Relaxed point defects in Pt7Au (Fm-3m)

Each is one defect in a periodic cell, named by the atoms that it adds and removes. Nearby atoms may have rearranged, and its site needn't be the most stable one. Unless it was free, the lattice is the bulk crystal's, which may come from another functional.

One interstitial B atom (Au8BPt56), relaxed in r2SCAN with the lattice free:
65
Lattice="-7.9438 0 7.9438 0 -7.9438 7.9438 15.8875 15.8875 -15.8875" pbc="T T T"
Pt 9.936 9.92 -7.94
Pt 9.936 7.963 -5.983
Pt 7.945 9.934 -5.968
Pt 9.937 5.962 -4.086
Pt 5.951 5.963 -3.997
Au 7.947 7.952 -3.986
Pt 5.965 9.934 -3.988
Pt 3.994 2.005 -1.995
Pt 9.937 3.873 -1.996
Pt 5.951 3.962 -1.995
Pt 3.978 5.962 -1.996
Pt 7.848 5.962 -1.996
B 9.937 5.962 -1.996
Pt 5.951 7.963 -1.997
Pt 3.994 9.92 -1.997
Au 3.983 0.008 -0.007
Pt 1.994 2.005 0.004
Pt 5.965 1.99 -0.005
Pt 3.98 3.976 -0.01
Au 7.947 3.972 -0.007
Pt 1.993 5.962 -0.012
Pt 5.951 5.961 0.004
Au 3.979 7.948 -0.011
Pt -0.007 -1.982 1.99
Pt 3.994 -1.981 1.99
Pt 1.994 0.019 1.99
Pt 5.965 0.01 1.975
Pt 0.002 1.99 1.975
Pt 3.985 1.99 1.975
Pt 1.994 3.962 1.961
Pt 5.965 3.97 1.975
Pt -0.007 5.963 1.961
Pt 3.994 5.961 1.961
Pt -1.964 -1.982 3.947
Pt 1.994 1.976 3.947
Pt -0.014 3.955 3.94
Pt 1.993 -1.981 3.963
Au 0.008 0.004 3.962
Pt 3.98 0.005 3.961
Pt -1.978 1.99 3.956
Au 3.983 3.972 3.958
Pt -0.007 -5.939 5.946
Pt -1.964 -3.982 5.946
Pt 1.993 -3.966 5.947
Pt -3.861 -1.981 5.947
Pt 0.009 -1.981 5.947
Pt -1.964 0.019 5.948
Pt 1.993 0.003 5.947
Pt -0.007 1.976 5.948
Pt -1.978 -5.953 7.939
Au 0.008 -3.967 7.933
Pt -1.964 -1.981 7.948
Pt 0.007 0.005 7.934
Pt -0.014 -7.918 7.955
Pt -3.943 -3.989 7.955
Pt -5.95 -1.981 8.037
Pt -1.978 -7.934 9.919
Pt -3.959 -5.953 9.919
Pt -5.951 -3.982 9.934
Pt -1.978 -3.973 9.919
Pt -3.943 -7.918 11.884
Pt -5.951 -5.939 11.891
Pt -7.937 -3.968 11.904
Au -3.965 -3.967 11.906
Pt -5.95 -7.836 13.891

One interstitial O atom (Au8OPt56), relaxed in r2SCAN with the lattice free:
65
Lattice="-7.9575 -0.007 7.9575 -0.007 -7.9575 7.9575 15.9219 15.922 -15.922" pbc="T T T"
Pt 13.925 13.931 -11.941
Pt 15.863 9.995 -9.959
Pt 13.964 11.895 -9.959
Pt 9.935 9.948 -7.973
Pt 13.917 9.949 -7.977
Pt 9.942 7.953 -5.98
Pt 13.962 7.967 -6.024
Pt 7.958 9.947 -5.978
Pt 11.936 9.994 -6.024
Pt 9.935 11.942 -5.979
Pt 7.96 13.917 -5.979
Pt 9.772 5.803 -4.136
Au 11.926 3.992 -3.988
Pt 5.958 5.974 -3.982
Au 7.96 7.957 -3.988
Pt 5.957 9.939 -4
Pt 9.942 9.949 -3.983
Pt 7.957 11.939 -4.004
O 10.931 6.962 -2.993
Pt 7.953 1.99 -1.99
Pt 5.959 3.985 -1.99
Pt 9.945 3.981 -2.007
Pt 3.97 5.968 -1.999
Pt 7.949 5.977 -2.007
Pt 5.958 7.951 -2.005
Pt 3.969 9.94 -2.005
Pt 7.95 0.016 -0.012
Pt 1.982 2.031 0.039
Pt 5.958 1.99 -0.013
Pt 3.985 3.981 -0.012
Au 7.954 3.985 -0.016
Pt 1.984 5.966 -0.013
Pt 5.959 5.959 -0.015
Au 3.969 7.951 -0.012
Pt 1.982 3.93 1.938
Pt -0.052 5.964 1.938
Pt 3.962 -1.983 1.987
Pt 1.985 -0.006 1.987
Pt 5.95 0.012 1.987
Pt 0 1.984 1.985
Pt 3.981 1.982 1.987
Pt 5.958 3.983 1.98
Pt 3.964 5.966 1.978
Au 3.962 -3.977 3.976
Pt 1.979 -1.99 3.975
Au -0.008 -0.007 3.976
Pt 3.963 -0.006 3.975
Pt -1.953 2.029 3.966
Pt 1.985 1.983 3.975
Pt -0.057 3.925 3.958
Pt 1.977 -3.976 5.961
Pt -0.007 -1.992 5.961
Pt -1.997 -0.012 5.961
Pt 1.979 -0.006 5.959
Pt -3.994 1.985 5.961
Pt -3.841 -2.161 6.131
Au -0.011 -3.979 7.949
Au -3.989 -0.007 7.942
Pt -0.064 -7.946 8.002
Pt -3.977 -4.032 8.002
Pt -5.97 -1.988 7.953
Pt -1.958 -1.993 7.996
Pt -2.005 -3.976 9.942
Pt -3.839 -7.807 11.777
Pt -6.15 -7.816 14.088

One interstitial N atom (Au8NPt56), relaxed in r2SCAN with the lattice free:
65
Lattice="0 -7.9412 -7.9412 7.9412 0 7.9412 -15.9005 15.8642 15.9005" pbc="T T T"
Pt -0.029 -4.002 -3.997
Pt -1.988 -3.975 -1.994
Pt 1.98 -3.988 -1.992
Pt -0.014 -1.994 -1.992
Pt 3.984 -4.002 0.016
Pt -1.988 -1.993 -0.012
Pt 1.98 -1.994 0.002
Pt -0.029 0.01 0.016
Pt -1.956 0.004 1.944
Pt 1.981 -3.975 1.975
Pt -0.001 -1.993 1.975
Pt -5.968 -0.008 1.964
Pt -3.861 0.107 3.848
Au 3.966 -3.974 3.962
Pt 1.982 -1.992 3.962
Au -0.001 -0.007 3.962
Pt -5.968 1.991 3.963
Pt -1.956 2.011 3.951
Pt 3.967 -1.992 5.947
Pt 1.982 -0.007 5.947
Pt -0.001 1.979 5.947
Pt -5.962 3.964 5.949
Pt -1.977 -0.008 5.955
Pt -3.976 1.991 5.955
Pt -11.817 5.819 6.077
Pt -0.007 -0.001 7.936
Au 3.966 -0.007 7.929
Pt -1.994 1.973 7.933
Pt 1.981 1.979 7.93
Au -7.95 3.958 7.938
Pt -3.969 3.96 7.936
Au -0.006 3.961 7.935
Pt -5.962 5.947 7.932
Pt -9.908 5.938 7.972
Pt -0.005 1.973 9.923
Pt 3.978 2.011 9.885
Pt -1.994 3.963 9.923
Pt -7.984 5.938 9.895
Pt -3.976 5.941 9.906
Pt -13.909 7.918 9.933
Pt -9.941 7.932 9.928
Pt -6.09 5.819 11.805
Au -3.983 3.958 11.911
Pt -0.007 3.96 11.898
Pt -1.977 5.941 11.904
Pt -11.929 7.921 11.916
Au -7.95 7.926 11.911
Pt -13.909 9.904 11.919
Pt -9.941 9.909 11.905
N -4.971 6.938 12.899
Pt -0.003 5.947 13.89
Pt -9.946 7.918 13.897
Pt -11.932 9.904 13.897
Pt -7.984 9.942 13.899
Pt -9.908 11.866 13.899
Pt -6.09 8.033 14.019
Au -3.983 7.926 15.879
Pt -9.944 9.906 15.88
Pt -5.97 9.942 15.913
Pt -5.97 11.866 17.837
Pt -7.951 9.906 17.873
Pt -3.977 9.909 17.87
Pt -9.944 11.899 17.873
Pt -11.932 13.882 17.874
Pt -9.946 13.882 19.86

One interstitial H atom (Au8HPt56), relaxed in r2SCAN with the lattice free:
65
Lattice="7.9299 0 -7.9299 -7.9299 -7.9299 0 15.8584 15.8612 -15.8612" pbc="T T T"
Pt 13.863 5.967 -19.839
Pt 11.908 7.922 -19.84
Au 15.86 7.939 -19.836
Pt 17.842 9.919 -19.837
Au 19.822 11.9 -19.836
Pt 11.893 5.953 -17.852
Pt 13.877 7.938 -17.852
Pt 15.859 9.919 -17.854
Pt 17.842 11.901 -17.854
Pt 9.912 1.988 -15.873
Pt 11.894 3.975 -15.872
Pt 9.914 5.953 -15.874
Pt 13.877 5.953 -15.871
Pt 7.926 7.922 -15.858
Au 11.895 7.935 -15.871
Pt 15.855 7.937 -15.872
Pt 13.877 9.917 -15.874
Pt 11.908 11.904 -15.858
Au 15.86 11.9 -15.874
Pt 7.925 1.986 -13.899
Pt 9.915 3.975 -13.899
Pt 7.928 5.967 -13.903
Pt 11.895 5.953 -13.889
Pt 9.914 7.938 -13.889
Pt 13.877 7.935 -13.889
Pt 11.893 9.917 -13.889
Pt 13.863 11.903 -13.903
Pt 7.876 4.024 -11.96
Pt 5.949 -1.979 -11.911
Au 7.929 0.009 -11.907
Pt 5.937 1.986 -11.911
Au 11.891 3.971 -11.907
Pt 9.915 5.963 -11.911
Pt 11.894 7.937 -11.911
H 8.931 2.969 -10.905
Pt 2.041 -3.902 -9.865
Pt 3.98 -1.962 -9.925
Pt 5.933 -0.009 -9.925
Pt 7.873 1.929 -9.865
Pt 3.963 1.988 -9.924
Pt 5.937 3.975 -9.921
Pt 7.925 5.963 -9.921
Pt 9.912 7.937 -9.924
Pt 1.981 -1.962 -7.927
Pt 5.949 -1.979 -7.942
Au 3.965 0.005 -7.941
Pt 5.933 1.989 -7.927
Au 7.929 3.971 -7.945
Pt 0.001 -5.94 -5.959
Pt 1.981 -3.96 -5.959
Pt -0.004 -1.979 -5.957
Pt 3.964 -1.979 -5.957
Pt 1.981 -0.009 -5.974
Pt 5.949 0.006 -5.957
Pt 3.98 1.989 -5.974
Pt 5.949 3.975 -5.957
Pt -1.982 -5.94 -3.976
Pt 0.001 -3.961 -3.975
Pt 1.981 -1.977 -3.976
Pt 2.041 1.929 -4.033
Pt -3.956 -5.946 -1.99
Pt -1.982 -3.96 -1.996
Pt 0.001 -1.977 -1.996
Pt 1.987 -0.003 -1.99
Pt -5.943 -5.946 -0.003

One interstitial F atom (Au8FPt56), relaxed in r2SCAN with the lattice free:
65
Lattice="0 -7.9634 -7.9634 7.9634 0 7.9634 -15.931 15.9227 15.9311" pbc="T T T"
Pt -0.016 -3.985 -3.984
Pt -1.979 -3.989 -2.019
Au 0.011 -3.979 -0.014
Pt 3.981 -3.985 0.013
Pt -2.051 -2.054 -0.011
Pt -0.209 -0.212 0.206
Pt 2.016 -3.989 1.976
Pt 0.008 -2.054 2.048
Pt -5.974 0.008 1.979
Pt -2.051 0.005 2.048
Pt -3.907 -0.003 3.904
Pt 2.016 -1.982 3.983
Au 0.011 0.008 3.973
Pt 3.981 -0.019 3.979
Pt -5.99 1.97 3.989
Pt -1.979 2.013 3.983
Au -3.993 3.968 3.99
Pt 3.977 -1.982 5.944
Pt -1.982 0.008 5.971
Pt 1.994 0.009 5.966
Pt -3.992 1.97 5.987
Pt 0.012 1.991 5.966
Pt -10.011 4.049 5.976
Pt -5.99 3.968 5.987
Pt -11.874 5.912 5.976
Pt 0.012 0.009 7.949
Au 3.988 0.008 7.949
Pt -1.982 1.987 7.95
Pt 1.994 1.991 7.948
Pt -5.974 5.979 7.95
Pt -3.907 4.054 7.96
Pt -9.94 5.984 7.981
Pt 0.011 1.987 9.942
Pt 3.977 2.013 9.939
Pt -1.983 3.974 9.943
Pt -7.984 5.984 9.937
Pt -3.986 5.978 9.943
Pt -9.94 7.94 9.937
Pt -13.943 7.98 9.935
Pt -5.979 4.049 10.008
Pt -11.874 9.945 10.008
Au -3.979 3.982 11.939
Pt 0 4.054 11.867
Pt -5.979 5.912 11.871
Pt -1.983 5.978 11.947
Pt -10.011 9.945 11.871
Pt -13.932 9.955 11.942
Au -7.957 7.967 11.957
Pt -5.743 7.757 13.703
Pt -8.167 10.181 13.703
Pt 0.011 5.979 13.934
Pt -9.938 7.98 13.94
Pt -11.945 9.955 13.929
Pt -13.932 11.942 13.929
F -6.962 8.962 14.922
Au -3.996 7.967 15.917
Pt -9.938 9.944 15.905
Au -7.957 11.927 15.917
Pt -13.943 13.949 15.905
Pt -5.743 10.181 16.127
Pt -7.944 9.944 17.898
Pt -9.952 11.936 17.913
Pt -11.952 13.935 17.913
Pt -9.952 13.935 19.912
Pt -7.944 13.949 21.904

One interstitial Be atom (Au8BePt56, net moment 3.6 μB), relaxed in r2SCAN with the lattice free:
65
Lattice="-7.9496 0 7.9496 0 -7.9496 7.9495 15.8991 15.8991 -15.8991" pbc="T T T"
Pt 15.88 13.915 -13.9
Pt 13.941 13.915 -11.961
Pt 15.88 9.963 -9.949
Pt 13.941 11.903 -9.949
Pt 9.943 9.919 -7.934
Pt 9.943 7.98 -5.995
Pt 7.943 9.941 -5.973
Pt 9.943 11.903 -5.951
Pt 9.944 5.967 -4.155
Au 11.924 3.987 -3.977
Pt 5.948 5.968 -4.012
Au 7.965 7.946 -3.977
Pt 5.97 9.941 -3.999
Pt 9.943 9.963 -4.012
Pt 4.009 2.014 -1.996
Pt 9.944 3.809 -1.998
Pt 5.948 3.953 -1.996
Pt 3.982 5.967 -1.998
Pt 7.787 5.967 -1.998
Be 9.944 5.967 -1.998
Pt 5.948 7.98 -2
Pt 4.009 9.919 -2
Pt 1.997 2.014 0.016
Pt 5.97 1.992 0.003
Pt 3.981 3.981 -0.012
Au 7.965 3.987 -0.019
Pt 1.995 5.967 -0.011
Pt 5.948 5.965 0.016
Au 3.981 7.952 -0.012
Pt 4.009 -1.981 1.999
Pt 1.997 0.031 1.999
Pt 5.97 0.018 1.977
Pt -0.005 1.992 1.977
Pt 3.996 1.992 1.977
Pt 1.997 3.953 1.955
Pt 5.97 3.966 1.977
Pt -0.019 5.968 1.955
Pt 4.009 5.965 1.955
Pt 1.997 1.97 3.938
Pt 1.995 -1.983 3.964
Au 0.009 0.003 3.966
Pt 3.981 0.003 3.966
Pt -1.98 1.992 3.952
Pt 0.001 3.973 3.958
Pt 1.995 -3.97 5.952
Pt -3.797 -1.983 5.952
Pt 0.008 -1.983 5.952
Pt -1.958 0.031 5.953
Pt 1.995 0.004 5.952
Pt -0.019 1.97 5.953
Pt 0.001 -7.939 7.945
Pt -3.961 -3.977 7.945
Au 0.009 -3.969 7.937
Au -3.975 -0.004 7.931
Pt 0.009 0.003 7.937
Pt -1.98 -5.958 7.952
Pt -1.958 -1.981 7.965
Pt -5.955 -1.983 8.109
Pt -1.98 -7.933 9.926
Pt -3.955 -5.958 9.926
Pt -1.98 -3.983 9.926
Pt -3.961 -7.939 11.908
Pt -7.94 -3.969 11.916
Au -3.969 -3.969 11.916
Pt -5.955 -7.775 13.901
